Relaxed structures from a DFT study of one Hf atom on free-standing pristine monolayer 1H-NbS2

They can include metastable forms and reference structures, such as a clean host or a free molecule. Learned potentials proposed many of the starting structures, and made any amorphous part.

A slab (1 Hf, 16 Nb and 32 S atoms, net moment 2 μB), relaxed in rev-vdW-DF2:
49
Lattice="13.3287 0 0 -6.6643 11.543 0 0 0 17" pbc="T T F"
S 6.658 3.851 6.396
S 4.984 0.938 6.459
S 8.327 0.941 6.463
S -0.001 3.813 6.535
S 3.307 3.855 6.46
S 10.013 3.861 6.463
S -1.669 6.734 6.506
S 1.666 6.733 6.509
S 4.979 6.751 6.459
S 8.344 6.756 6.458
S -3.367 9.639 6.532
S -0.001 9.621 6.507
S 3.362 9.636 6.535
S 1.639 0.948 6.602
S 11.687 0.948 6.604
S 6.663 9.65 6.602
Nb 3.391 1.958 8.027
Nb 6.652 1.973 7.988
Nb 9.933 1.959 8.022
Nb 5.03 4.791 7.991
Nb 8.281 4.796 7.987
Nb 6.664 7.626 8.025
Nb -1.665 4.788 8.066
Nb 1.67 4.787 8.067
Nb -3.344 7.704 8.064
Nb 0.001 7.693 8.067
Nb 3.354 7.703 8.067
Nb -1.681 10.587 8.065
Nb 1.686 10.591 8.066
Nb 0.001 1.948 8.157
Nb -4.976 10.569 8.155
Nb 4.977 10.569 8.156
S 5.044 0.984 9.592
S 8.274 0.988 9.586
S 6.661 3.849 9.581
S 3.375 3.879 9.595
S 9.945 3.883 9.585
S -1.673 6.732 9.623
S 1.669 6.732 9.623
S 4.992 6.68 9.595
S 8.334 6.683 9.591
S -0.002 9.626 9.622
S 1.866 1.075 9.741
S 11.459 1.079 9.734
S -0.001 3.885 9.68
S 6.666 9.389 9.738
S -3.302 9.601 9.678
S 3.299 9.601 9.679
Hf 13.324 0.002 10.604

A slab (1 Hf, 16 Nb and 32 S atoms, net moment 2 μB), relaxed in rev-vdW-DF2:
49
Lattice="13.3287 0 0 -6.6643 11.543 0 0 0 17" pbc="T T F"
S 5.002 0.964 6.293
S 8.324 0.982 6.303
S 11.652 0.969 6.295
S -0.008 3.842 6.293
S 3.34 3.839 6.289
S 6.674 3.843 6.293
S 9.977 3.844 6.301
S -1.683 6.732 6.292
S 1.658 6.739 6.285
S 5.01 6.731 6.289
S 8.332 6.73 6.292
S -0.007 9.635 6.292
S 3.333 9.632 6.294
S 1.661 0.979 6.368
S -3.326 9.617 6.362
S 6.648 9.617 6.367
Nb 1.675 4.795 7.843
Nb -0.011 7.704 7.845
Nb 3.349 7.697 7.842
Nb -0.06 1.936 7.869
Nb 3.389 1.933 7.866
Nb 6.658 1.937 7.87
Nb 9.989 1.931 7.871
Nb -1.688 4.796 7.855
Nb 5.019 4.797 7.854
Nb 8.317 4.809 7.869
Nb 6.686 7.643 7.865
Nb -3.352 7.651 7.867
Nb -4.999 10.582 7.872
Nb -1.637 10.622 7.867
Nb 1.666 10.608 7.855
Nb 4.959 10.628 7.869
S 8.324 0.975 9.433
S 6.668 3.847 9.441
S 9.982 3.849 9.434
S -0.008 3.869 9.419
S 3.341 3.865 9.422
S -1.659 6.719 9.421
S 1.661 6.737 9.401
S 4.988 6.719 9.421
S 0.016 9.621 9.422
S 3.311 9.618 9.419
S 5.013 0.97 9.456
S 11.643 0.974 9.457
S 1.664 1.078 9.53
S 8.331 6.718 9.455
S -3.234 9.563 9.537
S 6.563 9.564 9.53
Hf -5.002 10.583 10.715

A slab (1 Hf, 16 Nb and 32 S atoms, net moment 2 μB), relaxed in rev-vdW-DF2:
49
Lattice="13.3287 0 0 -6.6643 11.543 0 0 0 17" pbc="T T F"
S 9.954 3.871 6.398
S 8.283 0.959 6.458
S 11.625 0.961 6.46
S 3.299 3.833 6.534
S -0.018 3.88 6.461
S 6.606 3.874 6.458
S -1.687 6.776 6.457
S 1.63 6.752 6.502
S 4.964 6.754 6.509
S 8.278 6.771 6.456
S 3.298 9.64 6.504
S -0.067 9.658 6.531
S 6.659 9.655 6.535
S 1.656 0.968 6.603
S 4.937 0.967 6.599
S -3.367 9.669 6.599
Nb -0.099 1.98 8.021
Nb 6.686 1.978 8.025
Nb 9.953 1.991 7.987
Nb -1.747 4.814 7.986
Nb 8.323 4.816 7.991
Nb -3.369 7.647 8.024
Nb 1.631 4.808 8.064
Nb 4.97 4.807 8.067
Nb -0.043 7.722 8.061
Nb 3.298 7.713 8.066
Nb 6.655 7.72 8.067
Nb 1.62 10.605 8.062
Nb 4.983 10.614 8.065
Nb 3.3 1.967 8.155
Nb -5.052 10.587 8.154
Nb -1.677 10.588 8.153
S 8.341 1.003 9.589
S 11.572 1.008 9.586
S -0.084 3.903 9.584
S 6.673 3.898 9.595
S 9.958 3.869 9.578
S -1.697 6.704 9.589
S 1.625 6.75 9.622
S 8.291 6.7 9.597
S 4.966 6.753 9.621
S 3.298 9.645 9.621
S 1.428 1.099 9.73
S 5.164 1.095 9.74
S 3.297 3.905 9.677
S -3.364 9.408 9.738
S -0.003 9.62 9.675
S 6.597 9.62 9.677
Hf 3.292 0.022 10.601

A slab (1 Hf, 16 Nb and 32 S atoms, net moment 2 μB), relaxed in rev-vdW-DF2:
49
Lattice="13.3287 0 0 -6.6643 11.543 0 0 0 17" pbc="T T F"
S 3.671 3.656 6.112
S 1.864 0.787 6.19
S 11.324 0.754 6.226
S 1.534 6.969 6.324
S 5.099 0.819 6.432
S 8.265 0.867 6.511
S 6.838 3.787 6.503
S 5.027 6.736 6.462
S 3.27 9.513 6.506
S 6.677 9.574 6.519
S 8.389 6.698 6.595
S -3.332 9.518 6.581
S -0.083 9.538 6.565
S 10.142 3.858 6.77
S -1.69 6.583 6.808
S 0.003 3.948 7.238
Nb 2.194 4.98 7.324
Hf -0.081 1.519 7.409
Nb 3.445 1.824 7.85
Nb 5.138 4.788 7.965
Nb 4.945 10.451 8.026
Nb 9.859 1.818 8.069
Nb 6.625 1.863 8.076
Nb 3.342 7.614 8.058
Nb 6.678 7.636 8.107
Nb 1.588 10.486 8.1
Nb -4.988 10.565 8.075
Nb -1.714 10.562 8.128
Nb 8.319 4.811 8.183
Nb -3.382 7.692 8.233
Nb -0.025 7.698 8.194
Nb -1.786 4.854 8.688
S 3.374 3.829 9.346
S 11.668 0.941 9.414
S 1.511 1.199 9.438
Nb 0.969 3.619 9.494
S 1.596 6.332 9.451
S 4.899 0.983 9.617
S 6.627 3.793 9.648
S 4.993 6.668 9.613
S 3.284 9.514 9.636
S 6.63 9.624 9.618
S 8.271 0.875 9.666
S -0.044 9.591 9.727
S -3.4 9.674 9.719
S 9.781 3.65 9.836
S 8.272 6.723 9.752
S -1.711 6.914 9.916
S -0.75 4.113 10.888

A slab (1 Hf, 16 Nb and 32 S atoms, net moment 2 μB), relaxed in rev-vdW-DF2:
49
Lattice="13.3287 0 0 -6.6643 11.543 0 0 0 17" pbc="T T F"
S 10.786 0.69 6.194
S 10.006 3.977 6.961
S 3.115 9.396 6.979
S 6.782 9.957 7.018
S 8.014 0.87 7.057
Hf -0.424 1.028 7.09
S 8.304 6.797 7.111
S 6.612 3.859 7.159
S 1.609 6.604 7.222
S -1.685 6.725 7.161
S 4.982 6.693 7.154
S -0.112 9.568 7.199
S 4.984 0.982 7.347
S 3.359 3.808 7.322
S -3.334 9.71 7.258
S 0.029 3.534 7.437
S 1.924 1.057 7.623
Nb 9.807 1.964 8.247
Nb 4.764 10.327 8.401
Nb 8.301 4.816 8.631
Nb 6.621 7.801 8.627
Nb -1.67 4.834 8.696
Nb -3.368 7.723 8.705
Nb 3.322 7.651 8.719
Nb 1.602 10.534 8.669
Nb 6.683 1.993 8.801
Nb 5.034 4.82 8.8
Nb -0.005 7.656 8.767
Nb 1.732 4.791 8.874
Nb -4.919 10.525 8.947
Nb -1.644 10.559 8.868
Nb 3.549 2.013 9.063
S 11.807 1.015 9.374
Nb 0.594 2.191 9.621
S 8.503 0.969 10.134
S 10.006 3.732 10.082
S 8.268 6.757 10.193
S 3.323 9.643 10.216
S 6.506 9.685 10.213
S 6.757 3.93 10.332
S -1.739 6.716 10.279
S 5.052 6.806 10.264
S 0.059 9.58 10.343
S 1.685 6.761 10.35
S -3.288 9.518 10.418
S 5.213 0.931 10.49
S 3.398 3.969 10.52
S -0.109 4.158 10.618
S 1.976 0.762 10.806

A slab (1 Hf, 16 Nb and 32 S atoms, net moment 2 μB), relaxed in rev-vdW-DF2:
49
Lattice="13.3287 0 0 -6.6643 11.543 0 0 0 17" pbc="T T F"
S 1.67 0.964 6.293
S 4.992 0.983 6.307
S 8.321 0.968 6.295
S 0.008 3.84 6.291
S 3.342 3.844 6.296
S 6.645 3.845 6.305
S 9.99 3.841 6.294
S -1.672 6.737 6.284
S 1.678 6.733 6.292
S 5 6.731 6.293
S 8.314 6.733 6.295
S -3.339 9.636 6.295
S 0.004 9.631 6.294
S 11.658 0.98 6.37
S 3.316 9.617 6.369
S 6.671 9.617 6.363
Nb -1.66 4.798 7.845
Nb -3.337 7.7 7.846
Nb 0.013 7.698 7.845
Nb 0.059 1.933 7.868
Nb 3.324 1.938 7.871
Nb 6.662 1.928 7.873
Nb 9.935 1.936 7.871
Nb 1.686 4.798 7.856
Nb 4.985 4.812 7.871
Nb 8.313 4.795 7.856
Nb 3.355 7.643 7.867
Nb 6.643 7.652 7.868
Nb -4.97 10.624 7.868
Nb -1.662 10.605 7.856
Nb 1.626 10.63 7.871
Nb 4.999 10.582 7.873
S 4.992 0.976 9.432
S 3.336 3.848 9.441
S 6.651 3.849 9.433
S 0.008 3.865 9.423
S 9.99 3.868 9.423
S -1.67 6.736 9.407
S 1.656 6.72 9.422
S 8.338 6.72 9.42
S -3.316 9.622 9.421
S -0.02 9.617 9.422
S 1.681 0.97 9.459
S 8.312 0.974 9.462
S 11.661 1.078 9.531
S 4.999 6.718 9.459
S 3.231 9.565 9.53
S 6.763 9.564 9.538
Hf 4.995 10.584 10.716

A slab (16 Nb and 32 S atoms), relaxed in rev-vdW-DF2:
48
Lattice="13.3287 0 0 -6.6643 11.543 0 0 0 17" pbc="T T F"
S 1.665 0.963 6.941
S 4.999 0.962 6.926
S 8.32 0.967 6.937
S 11.656 0.966 6.943
S 3.332 3.849 6.937
S 6.664 3.847 6.92
S -0.007 3.852 6.94
S 9.987 3.854 6.937
S -1.676 6.739 6.939
S 1.659 6.737 6.942
S 4.996 6.733 6.937
S 8.331 6.732 6.925
S -3.331 9.618 6.926
S -0.009 9.625 6.94
S 3.325 9.622 6.94
S 6.663 9.619 6.94
Nb 0.012 1.918 8.504
Nb 3.352 1.916 8.502
Nb 6.65 1.938 8.501
Nb 9.989 1.927 8.502
Nb -1.672 4.809 8.501
Nb 1.678 4.8 8.502
Nb 5.021 4.796 8.5
Nb 8.31 4.815 8.5
Nb -3.352 7.703 8.501
Nb -0.005 7.697 8.502
Nb 3.347 7.689 8.502
Nb 6.681 7.681 8.501
Nb -4.979 10.571 8.503
Nb -1.684 10.594 8.502
Nb 1.665 10.586 8.502
Nb 5.008 10.574 8.503
S 1.666 0.963 10.067
S 5 0.962 10.077
S 8.319 0.967 10.065
S 11.654 0.967 10.063
S 3.332 3.85 10.066
S 6.665 3.847 10.08
S -0.007 3.854 10.065
S 9.986 3.854 10.064
S -1.676 6.738 10.064
S 1.659 6.737 10.062
S 4.997 6.731 10.065
S 8.331 6.731 10.077
S -3.33 9.617 10.078
S -0.009 9.625 10.063
S 3.324 9.621 10.065
S 6.663 9.618 10.064
